Relaxed point defects in Ca2Bi2Se5 (P-3m1)

Each is one defect in a periodic cell, named by the atoms that it adds and removes. Nearby atoms may have rearranged, and its site needn't be the most stable one. Unless it was free, the lattice is the bulk crystal's, which may come from another functional.

One Se vacancy (Bi14Ca14Se34), relaxed in r2SCAN:
62
Lattice="8.3665 -7.2456 0 -6.2749 18.114 0 6.2749 -3.6228 16.9795" pbc="T T T"
Se 6.269 -3.619 0.009
Se 4.179 0.002 0.011
Se 2.096 3.625 0.007
Se 0 7.241 0.013
Se -2.089 10.872 0.014
Se 2.09 10.863 0.005
Se -4.183 14.491 0.008
Ca 2.09 -1.212 1.732
Ca 6.266 -1.206 1.736
Ca 0.001 2.414 1.698
Ca 4.188 2.421 1.735
Ca 2.096 6.041 1.732
Ca 0.002 9.653 1.734
Ca -2.097 13.288 1.735
Se 4.183 -2.421 3.445
Se 2.075 1.219 3.429
Se 6.274 1.207 3.418
Se 0.003 4.809 3.426
Se 4.167 4.833 3.444
Se 2.098 8.462 3.445
Se 0.02 12.087 3.426
Bi 6.411 -3.702 5.395
Bi 4.195 -0.03 5.419
Bi 1.966 3.556 5.391
Bi 4.187 7.25 5.392
Bi 0.016 7.271 5.421
Bi -2.125 10.872 5.424
Bi 2.087 11.014 5.393
Se 6.303 -1.253 6.901
Se 4.13 2.416 6.902
Se 2.078 5.995 6.893
Se 0.025 9.709 6.903
Se 4.15 9.694 6.895
Se -2.044 13.295 6.894
Se 10.45 -6.034 10.062
Se 4.183 -2.416 10.066
Se 8.367 -2.426 10.065
Se 6.276 1.207 10.061
Se 4.184 4.83 10.065
Se 2.092 8.451 10.065
Se 0.008 12.081 10.064
Bi 6.276 -3.625 11.591
Bi 10.458 -3.624 11.591
Bi 4.186 -0.004 11.585
Bi 8.369 0.003 11.586
Bi 6.271 3.621 11.586
Bi 4.184 7.244 11.591
Bi 2.093 10.868 11.589
Se 8.365 -4.831 13.57
Se 6.27 -1.205 13.566
Se 4.188 2.418 13.567
Se 8.367 2.409 13.564
Se 2.092 6.038 13.569
Se 6.273 6.035 13.569
Se 4.185 9.664 13.567
Ca 10.458 -6.035 15.269
Ca 8.366 -2.415 15.268
Ca 6.276 1.209 15.269
Ca 4.183 4.831 15.274
Ca 8.365 4.826 15.269
Ca 2.095 8.453 15.269
Ca 6.272 8.453 15.269
